Relaxed structures: Fm-3m Co2FeAl(111) on C2/c LaNbO4(22-1)

4 cells of Co2FeAl(111) on 1 of LaNbO4(22-1), with [1-21] along [1-10]; the film is strained by +0.4% and −3.3% in the plane and +1.6% along its normal. The learned potential PET-MAD placed the film on the substrate, for up to three pairs of terminations. DFT then relaxed up to 6 Å on each side of the interface, with the rest of the substrate held and the rest of the film rigid, and the same atoms of each slab alone.

The interface (16 Al, 32 Co, 16 Fe, 12 La, 12 Nb and 48 O atoms), relaxed in r2SCAN+rVV10:
136
Lattice="6.8024 0 0 -0.2877 7.8739 0 0 0 46.08" pbc="T T F"
O 1.873 7.774 7.104
O 0.297 2.491 8.018
O 4.849 0.397 8.186
O 4.539 3.755 8.338
Nb 5.467 2.11 8.712
La 2.167 3.86 8.798
La 5.449 6.08 8.833
Nb 2.239 7.867 8.797
O 3.094 6.147 9.195
O 2.919 1.815 9.473
O 0.496 7.464 9.496
O 0.176 4.456 10.096
O 5.694 1.825 10.538
O 2.733 4.317 11.127
O 5.033 6.434 11.08
O 2.504 7.765 11.46
Nb 3.298 6.074 11.705
La 0.306 0.206 11.793
La 3.699 2.14 11.892
Nb 0.369 4.144 11.928
O 1.194 2.456 12.309
O 5.445 3.862 12.53
O 0.948 5.864 12.51
O 5.133 0.619 13.223
O 3.536 5.842 13.522
O 0.923 0.578 14.23
O 3.213 2.645 14.213
O 0.655 4.026 14.454
Nb 1.478 2.327 14.781
La 4.968 4.301 14.883
La 1.587 6.273 14.942
Nb 5.365 0.374 15.045
O 5.901 6.549 15.372
O 3.631 0.056 15.613
O 5.92 2.123 15.596
O 3.02 4.733 16.303
O 1.71 2.082 16.602
O 5.612 4.692 17.31
O 1.099 6.758 17.293
O 5.631 0.266 17.534
Nb 6.166 6.441 17.861
La 3.142 0.541 17.964
La 6.564 2.513 18.023
Nb 3.252 4.487 18.125
O 4.075 2.789 18.452
O 1.517 4.17 18.693
O 3.806 6.236 18.676
O 1.194 0.972 19.384
O 6.399 6.195 19.683
O 3.763 0.934 20.418
O 6.061 3.007 20.39
O 3.538 4.391 20.624
Nb 4.331 2.684 20.97
La 1.019 4.668 21.059
La 4.479 6.623 21.095
Nb 1.449 0.764 21.209
O 1.948 6.899 21.576
O 6.503 0.443 21.736
O 2.002 2.534 21.702
O 5.93 5.125 22.541
O 4.567 2.436 22.803
O 3.993 7.257 23.349
O 1.686 0.73 23.53
O 1.728 5.044 23.528
Nb 2.227 6.889 23.872
La 6.074 0.851 24.097
La 2.619 2.949 24.172
Nb 6.142 4.825 24.388
O 0.155 3.084 24.67
O 0.026 6.624 24.722
O 4.325 4.602 24.782
O 2.643 7.177 25.646
Fe 3.865 0.793 26.739
Fe 0.4 2.82 26.665
Fe 3.928 4.706 26.675
Fe 0.168 6.762 26.67
Co 6.133 0.818 27.39
Co 2.713 2.777 27.362
Co 6.084 4.77 27.464
Co 2.524 6.649 27.466
Al 1.604 0.813 28.184
Al 4.965 2.766 28.176
Al 1.521 4.689 28.25
Al 4.826 6.704 28.241
Co 0.425 2.745 29.045
Co 3.892 0.78 29.058
Co 3.777 4.716 29.057
Co 0.306 6.687 29.062
Fe 6.176 0.766 29.91
Fe 2.705 2.735 29.904
Fe 6.044 4.705 29.925
Fe 2.561 6.666 29.915
Co 1.645 0.759 30.692
Co 4.97 2.719 30.689
Co 1.507 4.686 30.716
Co 4.836 6.662 30.708
Al 0.439 2.708 31.537
Al 3.775 4.677 31.541
Al 0.303 6.649 31.542
Al 3.913 0.742 31.55
Co 6.186 0.725 32.357
Co 2.713 2.694 32.357
Co 6.042 4.662 32.357
Co 2.569 6.631 32.357
Fe 1.651 0.725 33.184
Fe 4.98 2.694 33.184
Fe 1.507 4.662 33.184
Fe 4.836 6.631 33.184
Co 3.918 0.725 34.012
Co 0.445 2.694 34.012
Co 3.775 4.662 34.012
Co 0.301 6.631 34.012
Al 6.186 0.725 34.84
Al 2.713 2.694 34.84
Al 6.042 4.662 34.84
Al 2.569 6.631 34.84
Co 1.651 0.725 35.667
Co 4.98 2.694 35.667
Co 1.507 4.662 35.667
Co 4.836 6.631 35.667
Fe 3.918 0.725 36.495
Fe 0.445 2.694 36.495
Fe 3.775 4.662 36.495
Fe 0.301 6.631 36.495
Co 6.186 0.725 37.322
Co 2.713 2.694 37.322
Co 6.042 4.662 37.322
Co 2.569 6.631 37.322
Al 1.651 0.725 38.15
Al 4.98 2.694 38.15
Al 1.507 4.662 38.15
Al 4.836 6.631 38.15
Co 3.918 0.725 38.977
Co 0.445 2.694 38.977
Co 3.775 4.662 38.977
Co 0.301 6.631 38.977

The strained slab of Fm-3m Co2FeAl(111) alone (16 Al, 32 Co and 16 Fe atoms), relaxed in r2SCAN+rVV10:
64
Lattice="6.8024 0 0 -0.2877 7.8739 0 0 0 25.6" pbc="T T F"
Fe 3.909 0.949 6.742
Fe 0.435 2.917 6.742
Fe 3.765 4.886 6.742
Fe 0.291 6.854 6.742
Co 6.179 0.927 7.463
Co 2.706 2.896 7.463
Co 6.036 4.864 7.463
Co 2.563 6.833 7.463
Al 1.646 0.915 8.251
Al 4.976 2.883 8.251
Al 1.502 4.851 8.251
Al 4.832 6.82 8.251
Co 3.914 0.9 9.084
Co 0.441 2.868 9.084
Co 3.771 4.837 9.084
Co 0.298 6.805 9.084
Fe 6.183 0.888 9.944
Fe 2.71 2.857 9.944
Fe 6.04 4.825 9.944
Fe 2.567 6.794 9.944
Co 1.649 0.877 10.736
Co 4.978 2.845 10.736
Co 1.505 4.814 10.736
Co 4.834 6.782 10.736
Al 3.918 0.865 11.574
Al 0.444 2.833 11.574
Al 3.774 4.801 11.574
Al 0.301 6.77 11.574
Co 6.187 0.849 12.386
Co 2.714 2.818 12.386
Co 6.043 4.786 12.386
Co 2.57 6.755 12.386
Fe 1.652 0.849 13.214
Fe 4.981 2.818 13.214
Fe 1.508 4.786 13.214
Fe 4.837 6.755 13.214
Co 3.919 0.849 14.041
Co 0.446 2.818 14.041
Co 3.775 4.786 14.041
Co 0.302 6.755 14.041
Al 6.187 0.849 14.869
Al 2.714 2.818 14.869
Al 6.043 4.786 14.869
Al 2.57 6.755 14.869
Co 1.652 0.849 15.697
Co 4.981 2.818 15.697
Co 1.508 4.786 15.697
Co 4.837 6.755 15.697
Fe 3.919 0.849 16.524
Fe 0.446 2.818 16.524
Fe 3.775 4.786 16.524
Fe 0.302 6.755 16.524
Co 6.187 0.849 17.352
Co 2.714 2.818 17.352
Co 6.043 4.786 17.352
Co 2.57 6.755 17.352
Al 1.652 0.849 18.179
Al 4.981 2.818 18.179
Al 1.508 4.786 18.179
Al 4.837 6.755 18.179
Co 3.919 0.849 19.007
Co 0.446 2.818 19.007
Co 3.775 4.786 19.007
Co 0.302 6.755 19.007

The interface (16 Al, 32 Co, 16 Fe, 12 La, 12 Nb and 48 O atoms), relaxed in r2SCAN+rVV10:
136
Lattice="6.8024 0 0 -0.2877 7.8739 0 0 0 46.08" pbc="T T F"
O 1.873 7.774 7.044
O 0.297 2.491 7.957
O 4.849 0.397 8.126
O 4.539 3.755 8.278
Nb 5.467 2.11 8.652
La 2.167 3.86 8.738
Nb 2.239 7.867 8.737
La 5.449 6.08 8.773
O 3.094 6.147 9.135
O 2.919 1.815 9.413
O 0.496 7.464 9.436
O 0.176 4.456 10.036
O 5.694 1.825 10.478
O 5.033 6.434 11.02
O 2.733 4.317 11.067
O 2.504 7.765 11.4
Nb 3.298 6.074 11.645
La 0.306 0.206 11.733
La 3.699 2.14 11.832
Nb 0.369 4.144 11.868
O 1.194 2.456 12.249
O 0.948 5.864 12.45
O 5.445 3.862 12.47
O 5.133 0.619 13.163
O 3.536 5.842 13.462
O 0.923 0.578 14.17
O 3.213 2.645 14.153
O 0.655 4.026 14.394
Nb 1.478 2.327 14.721
La 4.968 4.301 14.823
La 1.587 6.273 14.882
Nb 5.365 0.374 14.985
O 5.901 6.549 15.312
O 5.92 2.123 15.536
O 3.631 0.056 15.553
O 3.02 4.733 16.244
O 1.71 2.082 16.542
O 5.612 4.692 17.25
O 1.099 6.758 17.233
O 5.631 0.266 17.474
Nb 6.166 6.441 17.801
La 3.142 0.541 17.904
La 6.564 2.513 17.962
Nb 3.252 4.487 18.065
O 4.075 2.789 18.392
O 1.517 4.17 18.633
O 3.806 6.236 18.616
O 1.194 0.972 19.324
O 6.399 6.195 19.623
O 3.827 0.935 20.33
O 6.088 3.037 20.307
O 3.522 4.373 20.563
Nb 4.363 2.677 20.87
La 1.065 4.666 20.976
La 4.437 6.609 21.039
Nb 1.421 0.685 21.143
O 1.967 6.87 21.235
O 6.47 0.396 21.695
O 1.987 2.459 21.72
O 6.004 5.076 22.506
O 4.623 2.487 22.692
O 3.981 6.907 23.393
O 1.662 0.505 23.533
O 1.682 5.205 23.753
La 5.952 0.84 24.02
La 2.653 2.85 24.094
Nb 6.227 4.852 24.307
Nb 2.363 6.954 24.299
O 0.187 3.078 24.73
O 4.428 4.492 24.804
O 3.79 0.974 24.944
O -0.172 6.65 24.871
Al 0.336 2.905 26.615
Al 3.932 4.793 26.561
Al 3.892 0.985 26.69
Al 0.123 6.849 26.652
Co 2.506 6.724 27.198
Co 2.653 2.918 27.517
Co 6.135 0.923 27.567
Co 6.052 4.841 27.616
Fe 1.608 0.893 28.087
Fe 4.768 6.794 28.138
Fe 4.942 2.876 28.157
Fe 1.487 4.825 28.169
Co 3.869 0.878 29.065
Co 0.417 2.85 29.066
Co 3.752 4.815 29.051
Co 0.247 6.793 29.065
Al 2.525 6.767 29.808
Al 6.145 0.864 29.912
Al 2.68 2.828 29.895
Al 6.007 4.796 29.937
Co 1.622 0.84 30.68
Co 4.941 2.814 30.702
Co 1.483 4.795 30.69
Co 4.785 6.758 30.687
Fe 3.879 0.833 31.499
Fe 0.417 2.804 31.5
Fe 3.739 4.778 31.498
Fe 0.269 6.747 31.497
Co 6.154 0.821 32.326
Co 2.681 2.789 32.326
Co 6.01 4.758 32.326
Co 2.537 6.726 32.326
Al 1.619 0.821 33.154
Al 4.948 2.789 33.154
Al 1.475 4.758 33.154
Al 4.805 6.726 33.154
Co 3.887 0.821 33.981
Co 0.414 2.789 33.981
Co 3.743 4.758 33.981
Co 0.27 6.726 33.981
Fe 6.154 0.821 34.809
Fe 2.681 2.789 34.809
Fe 6.01 4.758 34.809
Fe 2.537 6.726 34.809
Co 1.619 0.821 35.637
Co 4.948 2.789 35.637
Co 1.475 4.758 35.637
Co 4.805 6.726 35.637
Al 3.887 0.821 36.464
Al 0.414 2.789 36.464
Al 3.743 4.758 36.464
Al 0.27 6.726 36.464
Co 6.154 0.821 37.292
Co 2.681 2.789 37.292
Co 6.01 4.758 37.292
Co 2.537 6.726 37.292
Fe 1.619 0.821 38.119
Fe 4.948 2.789 38.119
Fe 1.475 4.758 38.119
Fe 4.805 6.726 38.119
Co 3.887 0.821 38.947
Co 0.414 2.789 38.947
Co 3.743 4.758 38.947
Co 0.27 6.726 38.947

The strained slab of Fm-3m Co2FeAl(111) alone (16 Al, 32 Co and 16 Fe atoms), relaxed in r2SCAN+rVV10:
64
Lattice="6.8024 0 0 -0.2877 7.8739 0 0 0 25.6" pbc="T T F"
Al 3.88 1.017 6.72
Al 0.407 2.986 6.72
Al 3.736 4.954 6.72
Al 0.263 6.923 6.72
Co 6.15 0.991 7.565
Co 2.676 2.959 7.565
Co 6.006 4.928 7.565
Co 2.533 6.896 7.565
Fe 1.618 0.977 8.18
Fe 4.948 2.946 8.18
Fe 1.474 4.914 8.18
Fe 4.804 6.883 8.18
Co 3.889 0.967 9.133
Co 0.416 2.936 9.133
Co 3.745 4.904 9.133
Co 0.272 6.873 9.133
Al 6.158 0.948 9.945
Al 2.685 2.917 9.945
Al 6.014 4.885 9.945
Al 2.541 6.854 9.945
Co 1.624 0.936 10.749
Co 4.953 2.905 10.749
Co 1.48 4.873 10.749
Co 4.81 6.842 10.749
Fe 3.892 0.929 11.562
Fe 0.419 2.897 11.562
Fe 3.749 4.866 11.562
Fe 0.276 6.834 11.562
Co 6.16 0.916 12.386
Co 2.687 2.884 12.386
Co 6.017 4.853 12.386
Co 2.544 6.821 12.386
Al 1.626 0.916 13.214
Al 4.955 2.884 13.214
Al 1.482 4.853 13.214
Al 4.811 6.821 13.214
Co 3.893 0.916 14.041
Co 0.42 2.884 14.041
Co 3.749 4.853 14.041
Co 0.276 6.821 14.041
Fe 6.16 0.916 14.869
Fe 2.687 2.884 14.869
Fe 6.017 4.853 14.869
Fe 2.544 6.821 14.869
Co 1.626 0.916 15.697
Co 4.955 2.884 15.697
Co 1.482 4.853 15.697
Co 4.811 6.821 15.697
Al 3.893 0.916 16.524
Al 0.42 2.884 16.524
Al 3.749 4.853 16.524
Al 0.276 6.821 16.524
Co 6.16 0.916 17.352
Co 2.687 2.884 17.352
Co 6.017 4.853 17.352
Co 2.544 6.821 17.352
Fe 1.626 0.916 18.179
Fe 4.955 2.884 18.179
Fe 1.482 4.853 18.179
Fe 4.811 6.821 18.179
Co 3.893 0.916 19.007
Co 0.42 2.884 19.007
Co 3.749 4.853 19.007
Co 0.276 6.821 19.007

The interface (16 Al, 32 Co, 16 Fe, 12 La, 12 Nb and 48 O atoms), relaxed in r2SCAN+rVV10:
136
Lattice="6.8024 0 0 -0.2877 7.8739 0 0 0 46.08" pbc="T T F"
O 1.873 7.774 7.1
O 0.297 2.491 8.014
O 4.849 0.397 8.183
O 4.539 3.755 8.335
Nb 5.467 2.11 8.709
La 2.167 3.86 8.794
La 5.449 6.08 8.829
Nb 2.239 7.867 8.793
O 3.094 6.147 9.191
O 2.919 1.815 9.469
O 0.496 7.464 9.492
O 0.176 4.456 10.092
O 5.694 1.825 10.534
O 2.733 4.317 11.123
O 5.033 6.434 11.077
O 2.504 7.765 11.457
Nb 3.298 6.074 11.701
La 0.306 0.206 11.79
La 3.699 2.14 11.888
Nb 0.369 4.144 11.924
O 1.194 2.456 12.305
O 5.445 3.862 12.526
O 0.948 5.864 12.506
O 5.133 0.619 13.22
O 3.536 5.842 13.519
O 0.923 0.578 14.226
O 3.213 2.645 14.209
O 0.655 4.026 14.45
Nb 1.478 2.327 14.777
La 4.968 4.301 14.88
La 1.587 6.273 14.939
Nb 5.365 0.374 15.041
O 5.901 6.549 15.368
O 3.631 0.056 15.609
O 5.92 2.123 15.592
O 3.02 4.733 16.3
O 1.71 2.082 16.599
O 5.612 4.692 17.306
O 1.099 6.758 17.29
O 5.631 0.266 17.531
Nb 6.166 6.441 17.858
La 3.142 0.541 17.96
La 6.564 2.513 18.019
Nb 3.252 4.487 18.122
O 4.075 2.789 18.449
O 1.517 4.17 18.69
O 3.806 6.236 18.673
O 1.194 0.972 19.38
O 6.399 6.195 19.679
O 3.756 0.932 20.413
O 6.053 2.995 20.393
O 3.522 4.38 20.617
Nb 4.321 2.678 20.969
La 1.007 4.658 21.058
La 4.459 6.612 21.086
Nb 1.421 0.752 21.208
O 1.924 6.894 21.566
O 6.472 0.437 21.73
O 1.977 2.518 21.716
O 5.892 5.097 22.518
O 4.536 2.428 22.804
O 3.959 7.208 23.352
O 1.648 0.706 23.545
O 1.703 5.031 23.522
Nb 2.193 6.872 23.886
La 6.01 0.837 24.089
La 2.575 2.919 24.18
Nb 6.085 4.808 24.365
O 0.099 3.066 24.674
O -0.038 6.608 24.71
O 4.297 4.553 24.817
O 2.612 7.111 25.665
Co 0.242 2.787 26.617
Co 3.737 4.787 26.648
Co 0.037 6.725 26.617
Co 3.745 0.811 26.699
Fe 6.014 0.789 27.526
Fe 2.556 2.778 27.495
Fe 5.923 4.742 27.546
Fe 2.402 6.68 27.542
Co 1.481 0.796 28.211
Co 4.823 2.738 28.154
Co 1.366 4.708 28.212
Co 4.679 6.69 28.26
Al 3.757 0.771 29.116
Al 0.288 2.734 29.093
Al 3.626 4.695 29.098
Al 0.152 6.677 29.111
Co 2.56 2.719 29.936
Co 5.888 4.679 29.949
Co 2.416 6.655 29.939
Co 6.027 0.753 29.956
Fe 1.496 0.74 30.748
Fe 4.827 2.707 30.748
Fe 1.356 4.673 30.747
Fe 4.684 6.643 30.753
Co 3.765 0.729 31.569
Co 0.295 2.695 31.564
Co 3.623 4.662 31.565
Co 0.151 6.63 31.568
Al 6.037 0.707 32.395
Al 2.564 2.676 32.395
Al 5.893 4.644 32.395
Al 2.42 6.613 32.395
Co 1.502 0.707 33.223
Co 4.831 2.676 33.223
Co 1.358 4.644 33.223
Co 4.688 6.613 33.223
Fe 3.77 0.707 34.05
Fe 0.297 2.676 34.05
Fe 3.626 4.644 34.05
Fe 0.153 6.613 34.05
Co 6.037 0.707 34.878
Co 2.564 2.676 34.878
Co 5.893 4.644 34.878
Co 2.42 6.613 34.878
Al 1.502 0.707 35.705
Al 4.831 2.676 35.705
Al 1.358 4.644 35.705
Al 4.688 6.613 35.705
Co 3.77 0.707 36.533
Co 0.297 2.676 36.533
Co 3.626 4.644 36.533
Co 0.153 6.613 36.533
Fe 6.037 0.707 37.361
Fe 2.564 2.676 37.361
Fe 5.893 4.644 37.361
Fe 2.42 6.613 37.361
Co 1.502 0.707 38.188
Co 4.831 2.676 38.188
Co 1.358 4.644 38.188
Co 4.688 6.613 38.188
Al 3.77 0.707 39.016
Al 0.297 2.676 39.016
Al 3.626 4.644 39.016
Al 0.153 6.613 39.016

The strained slab of Fm-3m Co2FeAl(111) alone (16 Al, 32 Co and 16 Fe atoms), relaxed in r2SCAN+rVV10:
64
Lattice="6.8024 0 0 -0.2877 7.8739 0 0 0 25.6" pbc="T T F"
Co 3.586 0.855 6.683
Co 0.113 2.824 6.683
Co 3.442 4.792 6.683
Co -0.031 6.761 6.683
Fe 5.854 0.84 7.537
Fe 2.38 2.808 7.537
Fe 5.71 4.777 7.537
Fe 2.236 6.745 7.537
Co 1.321 0.827 8.184
Co 4.65 2.796 8.184
Co 1.177 4.764 8.184
Co 4.506 6.733 8.184
Al 3.59 0.816 9.099
Al 0.117 2.785 9.099
Al 3.446 4.753 9.099
Al -0.027 6.722 9.099
Co 5.859 0.799 9.922
Co 2.386 2.768 9.922
Co 5.715 4.736 9.922
Co 2.242 6.705 9.922
Fe 1.325 0.789 10.745
Fe 4.655 2.757 10.745
Fe 1.182 4.726 10.745
Fe 4.511 6.694 10.745
Co 3.594 0.779 11.552
Co 0.121 2.747 11.552
Co 3.45 4.715 11.552
Co -0.023 6.684 11.552
Al 5.864 0.759 12.386
Al 2.39 2.728 12.386
Al 5.72 4.696 12.386
Al 2.247 6.665 12.386
Co 1.329 0.759 13.214
Co 4.658 2.728 13.214
Co 1.185 4.696 13.214
Co 4.514 6.665 13.214
Fe 3.596 0.759 14.041
Fe 0.123 2.728 14.041
Fe 3.452 4.696 14.041
Fe -0.021 6.665 14.041
Co 5.864 0.759 14.869
Co 2.39 2.728 14.869
Co 5.72 4.696 14.869
Co 2.247 6.665 14.869
Al 1.329 0.759 15.697
Al 4.658 2.728 15.697
Al 1.185 4.696 15.697
Al 4.514 6.665 15.697
Co 3.596 0.759 16.524
Co 0.123 2.728 16.524
Co 3.452 4.696 16.524
Co -0.021 6.665 16.524
Fe 5.864 0.759 17.352
Fe 2.39 2.728 17.352
Fe 5.72 4.696 17.352
Fe 2.247 6.665 17.352
Co 1.329 0.759 18.179
Co 4.658 2.728 18.179
Co 1.185 4.696 18.179
Co 4.514 6.665 18.179
Al 3.596 0.759 19.007
Al 0.123 2.728 19.007
Al 3.452 4.696 19.007
Al -0.021 6.665 19.007
